Relaxed structures: C2/m Nb6C5(021) on Fm-3m Ir2P(100)

2 cells of Nb6C5(021) on 5 of Ir2P(100), with [100] along [001]; the film is strained by +3.5% and −3.6% in the plane and +0.4% along its normal. The learned potential PET-MAD placed the film on the substrate, for up to three pairs of terminations. DFT then relaxed up to 6 Å on each side of the interface, with the rest of the substrate held and the rest of the film rigid, and the same atoms of each slab alone.

The interface (40 C, 50 Ir, 48 Nb and 25 P atoms), relaxed in r2SCAN+rVV10:
163
Lattice="3.911 3.911 0 -11.733 7.822 0 0 0 40.32" pbc="T T F"
P -1.955 1.954 6.681
P -5.866 5.864 6.681
P -1.955 5.864 6.681
P -9.777 9.775 6.681
P -5.866 9.775 6.681
Ir 0.002 1.954 7.928
Ir -5.864 3.909 7.927
Ir -1.953 3.909 7.927
Ir 1.958 3.909 7.927
Ir -7.82 5.864 7.928
Ir -3.909 5.864 7.928
Ir 0.002 5.864 7.928
Ir -9.775 7.82 7.927
Ir -5.864 7.82 7.927
Ir -7.82 9.775 7.928
P -3.909 3.911 9.31
P 0.002 3.911 9.31
P -11.731 7.822 9.31
P -7.82 7.822 9.31
P -3.909 7.822 9.31
Ir 0.002 1.955 10.693
Ir -5.864 3.91 10.693
Ir -1.953 3.91 10.693
Ir 1.958 3.91 10.693
Ir -7.82 5.866 10.693
Ir -3.909 5.866 10.693
Ir 0.002 5.866 10.693
Ir -9.775 7.821 10.693
Ir -5.864 7.821 10.693
Ir -7.82 9.777 10.693
P -1.956 1.956 12.063
P 1.956 1.956 12.063
P -5.867 5.867 12.063
P -1.956 5.867 12.063
P -5.867 9.777 12.063
Ir 0 1.956 13.446
Ir -5.866 3.911 13.446
Ir -1.956 3.911 13.446
Ir 1.955 3.911 13.446
Ir -7.822 5.867 13.446
Ir -3.911 5.867 13.446
Ir 0 5.867 13.446
Ir -9.777 7.822 13.446
Ir -5.867 7.822 13.446
Ir -7.822 9.777 13.446
P 0.014 0.038 14.818
P -3.924 3.892 14.821
P 0.012 3.934 14.84
P -7.822 7.801 14.788
P -3.899 7.771 14.821
Ir -1.927 3.956 16.215
Ir 2.008 4.004 16.189
Ir -7.803 5.815 16.174
Ir -3.97 5.784 16.203
Ir 0.021 5.905 16.224
Ir -5.881 7.745 16.21
Ir -9.757 7.851 16.189
Ir -7.867 9.774 16.205
Ir 0.066 2.019 16.311
Ir -2.013 7.734 16.258
P -5.88 9.726 17.267
P -1.949 2.082 17.578
P -5.937 5.799 17.619
P 1.976 2.231 17.65
P -1.966 5.816 17.661
Ir -8.51 8.366 18.632
Ir -6.935 11.011 18.794
Ir -8.264 5.638 18.909
Ir -3.971 5.903 18.934
Ir -1.839 3.897 19.037
Ir 2.308 4.181 18.972
Ir 0.019 5.86 18.981
Ir -2.208 7.878 19.024
Ir -6.073 7.579 19.154
Ir 0.421 1.993 19.283
C -7.513 8.012 20.588
Nb -8.378 10.038 20.649
Nb -4.144 4.082 20.651
C 0.279 5.996 20.99
Nb 0.727 3.953 21.123
Nb -6.878 5.847 21.143
Nb -9.569 7.295 21.116
C 1.44 1.708 21.221
C -2.291 7.652 21.244
Nb -1.764 5.489 21.441
C -4.858 9.238 21.881
C -1.057 3.326 21.98
Nb -0.308 1.149 22.212
Nb -4.151 7.045 22.185
C -7.444 10.738 22.438
C -3.533 4.878 22.549
Nb -6.685 8.659 22.656
Nb -2.826 2.729 22.837
C 1.609 4.435 23.082
C -6.175 6.461 23.051
Nb 2.287 2.4 23.338
Nb -5.493 4.381 23.337
Nb -0.271 3.734 24.041
Nb -8.066 5.727 23.997
C 0.402 1.681 24.201
C -3.505 7.579 24.202
Nb -10.757 7.352 24.52
Nb -2.935 5.436 24.575
C -6.111 9.149 24.769
C -2.196 3.277 24.86
Nb -1.581 1.098 25.025
Nb -5.502 7.008 24.984
C -4.777 4.852 25.401
C -8.684 10.692 25.381
Nb -0.135 6.58 25.782
Nb -7.956 8.544 25.759
C 0.468 4.447 25.985
C -7.354 6.403 25.985
Nb 1.196 2.313 26.219
Nb -2.715 8.18 26.219
C -2.143 5.996 26.559
C -9.964 7.951 26.559
Nb -1.475 3.939 26.796
Nb -5.386 9.805 26.796
Nb -4.045 5.287 27.491
Nb -7.956 11.153 27.491
C -3.378 3.23 27.726
C -7.289 9.096 27.726
Nb 1.103 4.956 28.067
Nb -6.719 6.911 28.067
C 1.831 2.825 28.299
C -5.991 4.78 28.299
Nb -1.467 6.541 28.509
Nb -9.289 8.496 28.509
C -0.752 4.384 28.883
C -8.574 6.339 28.883
Nb -0.023 2.24 29.275
Nb -3.934 8.107 29.275
C -3.322 5.959 29.476
C -11.144 7.914 29.476
Nb -2.611 3.832 29.74
Nb -6.522 9.698 29.74
C -2.027 1.65 30.072
C -5.938 7.516 30.072
Nb 2.562 3.48 30.25
Nb -5.26 5.436 30.25
Nb -0.047 4.858 30.923
Nb -7.869 6.813 30.923
C 0.64 2.774 31.233
C -3.271 8.641 31.233
Nb -2.734 6.463 31.554
Nb -10.556 8.418 31.554
C -1.945 4.368 31.867
C -5.856 10.235 31.867
Nb -1.407 2.123 32.017
Nb -5.318 7.99 32.017
C 3.271 3.923 32.423
C -4.551 5.878 32.423
Nb -3.851 3.764 32.56
Nb -7.762 9.63 32.56
C 0.675 5.531 33.046
C -7.147 7.487 33.046
Nb 1.438 3.311 33.075
Nb -6.384 5.266 33.075
C -1.792 7.152 33.491
C -9.614 9.108 33.491
Nb -1.2 5.215 33.679
Nb -9.022 7.17 33.679

The strained slab of C2/m Nb6C5(021) alone (40 C and 48 Nb atoms), relaxed in r2SCAN+rVV10:
88
Lattice="3.911 3.911 0 -11.733 7.822 0 0 0 26.88" pbc="T T F"
Nb -4.281 4.013 6.919
Nb -8.192 9.879 6.919
C 0.192 5.964 7.023
C -7.63 7.92 7.023
C 1.623 1.75 7.516
Nb 0.845 3.959 7.505
Nb -6.977 5.914 7.505
C -2.288 7.616 7.516
Nb -1.701 5.455 7.914
Nb -9.523 7.411 7.914
C -0.962 3.33 8.169
C -4.873 9.197 8.169
Nb -0.195 1.194 8.546
Nb -4.106 7.061 8.546
C -3.571 4.849 8.755
C -7.482 10.716 8.755
Nb -2.795 2.726 9.012
Nb -6.706 8.593 9.012
C 1.668 4.461 9.349
C -6.154 6.416 9.349
Nb 2.34 2.388 9.622
Nb -5.482 4.344 9.622
Nb -0.251 3.766 10.324
Nb -8.073 5.722 10.324
C 0.401 1.695 10.517
C -3.51 7.562 10.517
Nb -2.934 5.391 10.85
Nb -10.756 7.347 10.85
C -2.198 3.266 11.101
C -6.109 9.132 11.101
Nb -1.598 1.122 11.29
Nb -5.509 6.988 11.29
C -4.775 4.825 11.684
C -8.686 10.692 11.684
Nb -0.13 6.576 12.073
Nb -7.952 8.532 12.073
C 0.469 4.44 12.281
C -7.353 6.395 12.281
Nb 1.197 2.305 12.514
Nb -2.714 8.172 12.514
C -2.141 5.988 12.855
C -9.963 7.944 12.855
Nb -1.474 3.931 13.092
Nb -5.385 9.797 13.092
Nb -4.044 5.279 13.786
Nb -7.955 11.145 13.786
C -3.377 3.222 14.022
C -7.288 9.088 14.022
Nb 1.104 4.948 14.363
Nb -6.718 6.903 14.363
C 1.832 2.817 14.595
C -5.989 4.772 14.595
Nb -1.466 6.533 14.805
Nb -9.288 8.489 14.805
C -0.751 4.376 15.178
C -8.572 6.332 15.178
Nb -0.022 2.232 15.57
Nb -3.933 8.099 15.57
C -3.321 5.951 15.771
C -11.143 7.906 15.771
Nb -2.61 3.824 16.035
Nb -6.521 9.691 16.035
C -2.026 1.642 16.368
C -5.937 7.508 16.368
Nb 2.563 3.472 16.546
Nb -5.259 5.428 16.546
Nb -0.046 4.85 17.219
Nb -7.868 6.806 17.219
C 0.641 2.767 17.528
C -3.269 8.633 17.528
Nb -2.733 6.455 17.85
Nb -10.555 8.411 17.85
C -1.944 4.361 18.163
C -5.855 10.227 18.163
Nb -1.406 2.116 18.313
Nb -5.317 7.982 18.313
C 3.272 3.915 18.718
C -4.55 5.871 18.718
Nb -3.85 3.756 18.856
Nb -7.761 9.622 18.856
C 0.676 5.523 19.342
C -7.146 7.479 19.342
Nb 1.439 3.303 19.37
Nb -6.383 5.258 19.37
C -1.791 7.145 19.787
C -9.613 9.1 19.787
Nb -1.199 5.207 19.974
Nb -9.021 7.163 19.974

The interface (40 C, 50 Ir, 48 Nb and 25 P atoms), relaxed in r2SCAN+rVV10:
163
Lattice="3.911 3.911 0 -11.733 7.822 0 0 0 40.32" pbc="T T F"
P -1.955 1.954 6.505
P -5.866 5.864 6.505
P -1.955 5.864 6.505
P -9.777 9.775 6.505
P -5.866 9.775 6.505
Ir 0.002 1.954 7.752
Ir -5.864 3.909 7.751
Ir -1.953 3.909 7.751
Ir 1.958 3.909 7.751
Ir -7.82 5.864 7.752
Ir -3.909 5.864 7.752
Ir 0.002 5.864 7.752
Ir -9.775 7.82 7.751
Ir -5.864 7.82 7.751
Ir -7.82 9.775 7.752
P -3.909 3.911 9.134
P 0.002 3.911 9.134
P -11.731 7.822 9.134
P -7.82 7.822 9.134
P -3.909 7.822 9.134
Ir 0.002 1.955 10.517
Ir -5.864 3.91 10.517
Ir -1.953 3.91 10.517
Ir 1.958 3.91 10.517
Ir -7.82 5.866 10.517
Ir -3.909 5.866 10.517
Ir 0.002 5.866 10.517
Ir -9.775 7.821 10.517
Ir -5.864 7.821 10.517
Ir -7.82 9.777 10.517
P -1.956 1.956 11.887
P 1.956 1.956 11.887
P -5.867 5.867 11.887
P -1.956 5.867 11.887
P -5.867 9.777 11.887
Ir 0 1.956 13.27
Ir -5.866 3.911 13.27
Ir -1.956 3.911 13.27
Ir 1.955 3.911 13.27
Ir -7.822 5.867 13.27
Ir -3.911 5.867 13.27
Ir 0 5.867 13.27
Ir -9.777 7.822 13.27
Ir -5.867 7.822 13.27
Ir -7.822 9.777 13.27
P -3.902 3.95 14.64
P -0.013 3.887 14.618
P -7.843 7.813 14.645
P -7.812 11.691 14.65
P -3.9 7.843 14.659
Ir -0.012 1.917 15.998
Ir -1.964 3.933 16.03
Ir -5.817 4.002 16.01
Ir -0.03 5.838 15.999
Ir -7.816 5.909 16.038
Ir -5.849 7.875 16.035
Ir -7.876 9.712 16.017
Ir 1.938 3.834 16.05
Ir -3.859 5.936 16.119
Ir -9.835 7.762 16.086
P -1.994 1.882 17.164
P -5.873 6.006 17.388
P -1.929 6.129 17.437
P 1.846 1.916 17.457
P -5.886 9.736 17.479
Ir -0.538 4.564 18.392
Ir -0.36 1.901 18.745
Ir -2.9 3.252 18.708
Ir -7.916 9.812 18.731
Ir -5.506 4.183 18.777
Ir -7.789 5.859 18.795
Ir -10.053 7.872 18.836
Ir -5.724 7.815 18.866
Ir -3.516 5.897 19.033
Ir 1.85 3.713 19.07
C 0.258 4.094 20.342
Nb -0.655 6.178 20.413
Nb -8.083 7.994 20.449
C -7.489 5.971 20.776
Nb -3.262 7.782 20.819
Nb 0.961 1.849 20.961
C -2.581 5.631 21.04
C -10.166 7.585 21.053
Nb -1.694 3.376 21.296
Nb -5.6 9.357 21.525
C -0.96 1.343 21.657
C -5.011 7.203 21.777
Nb -8.136 10.997 21.93
Nb -4.337 5.142 21.952
C -3.686 2.878 22.222
Nb 0.945 4.691 22.433
C -7.54 8.742 22.361
Nb -6.899 6.617 22.67
Nb -1.682 6.046 23.197
Nb -9.475 8.066 23.226
C -1.01 4.018 23.367
C -8.854 5.976 23.504
Nb -0.424 1.887 23.801
Nb -4.356 7.734 23.849
C -3.625 5.57 23.994
C -7.533 11.452 23.999
Nb -3.009 3.418 24.152
Nb -6.921 9.325 24.265
C 1.631 5.193 24.562
C -6.188 7.169 24.674
Nb 2.351 3.038 24.982
Nb -5.462 4.972 24.993
C -0.943 6.739 25.173
C -8.775 8.717 25.22
Nb -0.193 4.624 25.406
Nb -8.043 6.587 25.467
C 0.345 2.446 25.777
C -3.566 8.312 25.777
Nb -2.899 6.255 26.014
Nb -10.721 8.211 26.014
Nb -1.558 1.736 26.708
Nb -5.469 7.603 26.708
C 3.02 3.591 26.944
C -4.802 5.546 26.944
Nb -4.231 3.361 27.285
Nb -8.142 9.228 27.285
C 0.408 5.141 27.517
C -7.414 7.097 27.517
Nb 1.021 2.991 27.727
Nb -6.801 4.947 27.727
C -2.164 6.709 28.111
C -9.986 8.664 28.111
Nb -1.445 4.561 28.483
Nb -9.267 6.516 28.483
C -0.84 2.398 28.68
C -4.751 8.264 28.68
Nb -0.111 0.28 28.956
Nb -4.022 6.147 28.956
C -3.453 3.971 29.289
C -7.364 9.837 29.289
Nb -2.765 1.909 29.505
Nb -6.676 7.776 29.505
Nb -1.46 7.174 30.14
Nb -9.282 9.13 30.14
C -0.767 5.099 30.427
C -8.589 7.055 30.427
Nb -0.203 2.905 30.708
Nb -4.114 8.771 30.708
C 0.505 0.791 31.07
C -3.406 6.657 31.07
Nb -2.826 4.493 31.242
Nb -6.737 10.36 31.242
C -2.051 2.34 31.615
C -5.962 8.206 31.615
Nb 2.566 4.087 32.15
Nb -5.256 6.042 32.15
C -4.585 3.889 32.323
Nb -0.053 5.63 32.282
Nb -7.875 7.586 32.282
C -8.496 9.755 32.323
C 0.539 3.53 32.83
C -7.283 5.486 32.83
Nb 1.24 1.494 32.91
Nb -2.671 7.361 32.91
Nb -1.281 2.92 33.494
Nb -5.192 8.786 33.494
C -0.631 1.1 33.862
C -4.543 6.967 33.862

The strained slab of C2/m Nb6C5(021) alone (40 C and 48 Nb atoms), relaxed in r2SCAN+rVV10:
88
Lattice="3.911 3.911 0 -11.733 7.822 0 0 0 26.88" pbc="T T F"
Nb -0.555 6.034 6.723
Nb -8.377 7.989 6.723
C 0.07 4.073 6.846
C -7.752 6.028 6.846
C -2.44 5.69 7.341
C -10.262 7.645 7.341
Nb 0.817 2.034 7.387
Nb -3.094 7.9 7.387
Nb -1.728 3.518 7.83
Nb -5.639 9.385 7.83
C -1.04 1.385 7.955
C -4.95 7.251 7.955
Nb -4.257 5.191 8.303
Nb -8.168 11.058 8.303
C -3.725 2.899 8.533
C -7.636 8.765 8.533
Nb 0.958 4.704 8.816
Nb -6.864 6.659 8.816
Nb -1.695 6.11 9.524
Nb -9.517 8.066 9.524
C -1.046 4.039 9.748
C -8.868 5.994 9.748
Nb -0.436 1.908 10.109
Nb -4.347 7.774 10.109
C -3.65 5.586 10.311
C -7.561 11.452 10.311
Nb -3.069 3.416 10.503
Nb -6.98 9.283 10.503
C 1.589 5.212 10.909
C -6.232 7.167 10.909
Nb 2.312 3.041 11.298
Nb -5.51 4.997 11.298
C -0.985 6.766 11.508
C -8.807 8.722 11.508
Nb -0.247 4.641 11.728
Nb -8.069 6.597 11.728
C 0.311 2.458 12.081
C -3.6 8.325 12.081
Nb -2.932 6.268 12.318
Nb -10.754 8.223 12.318
Nb -1.592 1.749 13.013
Nb -5.503 7.615 13.013
C 2.987 3.603 13.249
C -4.835 5.559 13.249
Nb -4.265 3.374 13.59
Nb -8.176 9.24 13.59
C 0.374 5.154 13.821
C -7.448 7.109 13.821
Nb 0.987 3.003 14.032
Nb -6.835 4.959 14.032
C -2.198 6.721 14.415
C -10.02 8.677 14.415
Nb -1.478 4.573 14.788
Nb -9.3 6.528 14.788
C -0.874 2.41 14.984
C -4.785 8.277 14.984
Nb -0.145 0.293 15.26
Nb -4.056 6.159 15.26
C -3.487 3.983 15.594
C -7.398 9.85 15.594
Nb -2.799 1.921 15.81
Nb -6.71 7.788 15.81
Nb -1.494 7.186 16.445
Nb -9.316 9.142 16.445
C -0.801 5.111 16.731
C -8.622 7.067 16.731
Nb -0.237 2.917 17.013
Nb -4.147 8.784 17.013
C 0.471 0.803 17.375
C -3.44 6.67 17.375
Nb -2.86 4.505 17.547
Nb -6.771 10.372 17.547
C -2.085 2.352 17.92
C -5.996 8.219 17.92
Nb 2.532 4.099 18.454
Nb -5.29 6.054 18.454
C -4.619 3.901 18.627
Nb -0.087 5.643 18.587
Nb -7.909 7.598 18.587
C -8.53 9.768 18.627
C 0.505 3.542 19.135
C -7.317 5.498 19.135
Nb 1.206 1.507 19.215
Nb -2.705 7.373 19.215
Nb -1.315 2.932 19.798
Nb -5.226 8.799 19.798
C -0.665 1.113 20.167
C -4.576 6.979 20.167

The interface (40 C, 50 Ir, 48 Nb and 25 P atoms), relaxed in r2SCAN+rVV10:
163
Lattice="3.911 3.911 0 -11.733 7.822 0 0 0 40.32" pbc="T T F"
P -1.955 1.954 6.602
P -5.866 5.864 6.602
P -1.955 5.864 6.602
P -9.777 9.775 6.602
P -5.866 9.775 6.602
Ir 0.002 1.954 7.849
Ir -5.864 3.909 7.848
Ir -1.953 3.909 7.848
Ir 1.958 3.909 7.848
Ir -7.82 5.864 7.849
Ir -3.909 5.864 7.849
Ir 0.002 5.864 7.849
Ir -9.775 7.82 7.848
Ir -5.864 7.82 7.848
Ir -7.82 9.775 7.849
P -3.909 3.911 9.231
P 0.002 3.911 9.231
P -11.731 7.822 9.231
P -7.82 7.822 9.231
P -3.909 7.822 9.231
Ir 0.002 1.955 10.614
Ir -5.864 3.91 10.613
Ir -1.953 3.91 10.613
Ir 1.958 3.91 10.613
Ir -7.82 5.866 10.614
Ir -3.909 5.866 10.614
Ir 0.002 5.866 10.614
Ir -9.775 7.821 10.613
Ir -5.864 7.821 10.613
Ir -7.82 9.777 10.614
P -1.956 1.956 11.984
P 1.956 1.956 11.984
P -5.867 5.867 11.984
P -1.956 5.867 11.984
P -5.867 9.777 11.984
Ir 0 1.956 13.367
Ir -5.866 3.911 13.367
Ir -1.956 3.911 13.367
Ir 1.955 3.911 13.367
Ir -7.822 5.867 13.367
Ir -3.911 5.867 13.367
Ir 0 5.867 13.367
Ir -9.777 7.822 13.367
Ir -5.867 7.822 13.367
Ir -7.822 9.777 13.367
P -3.915 3.9 14.733
P -7.838 7.846 14.744
P -3.919 7.83 14.726
P -0.004 0.014 14.767
P 0.016 3.897 14.751
Ir -1.957 3.878 16.107
Ir -7.865 5.886 16.125
Ir -3.914 5.853 16.102
Ir -0.006 5.858 16.133
Ir -5.882 7.843 16.061
Ir -1.975 7.831 16.123
Ir -9.777 7.868 16.128
Ir 0.005 1.963 16.173
Ir 1.961 3.912 16.184
Ir -7.796 9.809 16.18
P -1.981 5.789 17.405
P -5.954 5.924 17.407
P -1.976 1.922 17.541
P -5.837 9.866 17.545
P -9.681 9.828 17.562
Ir -4.294 4.876 18.643
Ir -5.616 7.814 18.741
Ir 0.094 2.057 18.935
Ir -1.924 3.883 18.883
Ir -7.724 5.958 18.939
Ir -0.141 6.157 18.923
Ir -2.56 7.434 18.901
Ir -9.582 7.927 18.887
Ir 2.018 3.979 18.997
Ir -7.639 9.711 19.09
C -4.223 8.264 20.092
C -0.778 3.231 20.269
Nb -11.512 7.92 20.588
Nb -3.938 6.189 20.709
Nb -2.536 1.917 21.13
Nb -6.567 7.73 21.169
C 2.07 3.804 21.254
C -5.793 5.764 21.516
Nb -5.166 3.595 21.723
Nb -9.078 9.479 21.737
C -0.508 5.398 21.981
C -8.398 7.277 21.977
Nb 0.074 3.198 22.095
Nb -3.842 9.05 22.075
C 0.799 1.027 22.52
C -3.103 6.913 22.583
Nb -2.332 4.766 22.926
Nb -6.256 10.585 22.956
C -1.77 2.608 23.1
C -5.711 8.462 23.092
Nb 2.873 4.407 23.369
Nb -4.969 6.38 23.462
C -4.391 4.154 23.713
C -8.339 10.026 23.699
Nb 0.212 6.029 23.974
Nb -7.654 7.993 24.003
Nb -2.388 7.359 24.641
Nb -10.231 9.305 24.636
C -1.72 5.312 24.882
C -9.558 7.263 24.901
Nb -1.156 3.132 25.214
Nb -5.074 8.992 25.224
C -0.439 1.006 25.444
C -4.326 6.878 25.49
Nb -3.729 4.724 25.668
Nb -7.66 10.601 25.656
C -3.008 2.563 26.051
C -6.919 8.429 26.051
Nb 1.632 4.326 26.433
Nb -6.19 6.281 26.433
C -5.58 4.134 26.642
C -9.491 10 26.642
Nb -0.941 5.91 26.875
Nb -8.763 7.866 26.875
C -0.368 3.727 27.215
C -8.19 5.682 27.215
Nb 0.299 1.669 27.452
Nb -3.612 7.536 27.452
Nb -2.271 3.017 28.147
Nb -6.182 8.884 28.147
C 2.307 4.872 28.383
C -5.515 6.827 28.383
Nb -4.943 4.647 28.734
Nb -8.854 10.513 28.734
C -0.313 6.422 28.957
C -8.135 8.377 28.957
Nb 0.305 4.27 29.176
Nb -7.517 6.226 29.176
C 1.024 2.114 29.546
C -2.887 7.98 29.546
Nb -2.147 5.86 29.93
Nb -9.969 7.815 29.93
C -1.55 3.691 30.157
C -5.461 9.557 30.157
Nb -0.852 1.524 30.336
Nb -4.763 7.391 30.336
C -4.167 5.231 30.714
C -8.078 11.098 30.714
Nb -3.511 3.151 30.94
Nb -7.422 9.018 30.94
Nb 1.666 2.605 31.631
Nb -6.156 4.56 31.631
C -1.474 6.393 31.946
C -9.296 8.349 31.946
Nb -0.943 4.107 32.146
Nb -8.765 6.062 32.146
C -0.257 2.032 32.508
C -4.168 7.899 32.508
Nb -3.488 5.763 32.593
Nb -11.31 7.718 32.593
Nb -2.081 1.415 33.132
C -2.757 3.613 33.128
Nb -5.992 7.281 33.132
C -6.668 9.48 33.128
C 2.52 3.292 33.604
C -5.302 5.248 33.604
Nb -4.651 3.296 33.75
Nb -8.562 9.163 33.75

The strained slab of C2/m Nb6C5(021) alone (40 C and 48 Nb atoms), relaxed in r2SCAN+rVV10:
88
Lattice="3.911 3.911 0 -11.733 7.822 0 0 0 26.88" pbc="T T F"
C -0.656 2.316 6.706
C -4.567 8.183 6.706
Nb 0.011 0.509 7.075
Nb -3.9 6.375 7.075
Nb -2.51 1.929 7.675
C 2.1 3.804 7.74
C -5.722 5.76 7.74
Nb -6.421 7.796 7.675
C -0.589 5.418 8.24
C -8.411 7.373 8.24
Nb -5.138 3.657 8.288
Nb -9.049 9.523 8.288
Nb 0.069 3.233 8.42
Nb -7.753 5.188 8.42
C 0.779 1.082 8.958
C -3.132 6.948 8.958
Nb -2.327 4.803 9.335
Nb -6.238 10.67 9.335
C -1.764 2.651 9.516
C -5.675 8.518 9.516
Nb 2.86 4.435 9.841
Nb -4.962 6.39 9.841
C -4.393 4.192 10.145
C -8.304 10.058 10.145
Nb 0.196 6.029 10.417
Nb -7.626 7.984 10.417
Nb 1.506 1.52 11.059
Nb -2.405 7.386 11.059
C -1.727 5.331 11.297
C -9.549 7.287 11.297
Nb -1.169 3.161 11.619
Nb -5.08 9.027 11.619
C -0.427 1.043 11.887
C -4.338 6.909 11.887
Nb -3.735 4.758 12.096
Nb -7.646 10.625 12.096
C -3.015 2.594 12.466
C -6.926 8.461 12.466
Nb 1.625 4.357 12.848
Nb -6.197 6.313 12.848
C -5.587 4.165 13.057
C -9.498 10.032 13.057
Nb -0.948 5.942 13.29
Nb -8.77 7.897 13.29
C -0.376 3.758 13.631
C -8.197 5.714 13.631
Nb 0.292 1.701 13.867
Nb -3.619 7.567 13.867
Nb -2.278 3.049 14.562
Nb -6.189 8.915 14.562
C 2.3 4.903 14.798
C -5.522 6.859 14.798
Nb -4.95 4.678 15.149
Nb -8.861 10.545 15.149
C -0.32 6.454 15.372
C -8.142 8.409 15.372
Nb 0.298 4.302 15.591
Nb -7.524 6.257 15.591
C 1.017 2.146 15.961
C -2.894 8.012 15.961
Nb -2.154 5.891 16.345
Nb -9.976 7.847 16.345
C -1.557 3.722 16.572
C -5.468 9.589 16.572
Nb -0.859 1.556 16.751
Nb -4.77 7.423 16.751
C -4.174 5.263 17.129
C -8.085 11.13 17.129
Nb -3.519 3.183 17.355
Nb -7.43 9.05 17.355
Nb 1.659 2.636 18.046
Nb -6.163 4.592 18.046
C -1.481 6.425 18.361
C -9.303 8.38 18.361
Nb -0.951 4.138 18.561
Nb -8.773 6.094 18.561
C -0.264 2.064 18.923
C -4.175 7.93 18.923
Nb -3.495 5.795 19.008
Nb -11.317 7.75 19.008
Nb -2.088 1.446 19.547
C -2.764 3.645 19.543
Nb -5.999 7.313 19.547
C -6.675 9.511 19.543
C 2.513 3.324 20.019
C -5.309 5.279 20.019
Nb -4.658 3.328 20.165
Nb -8.569 9.194 20.165
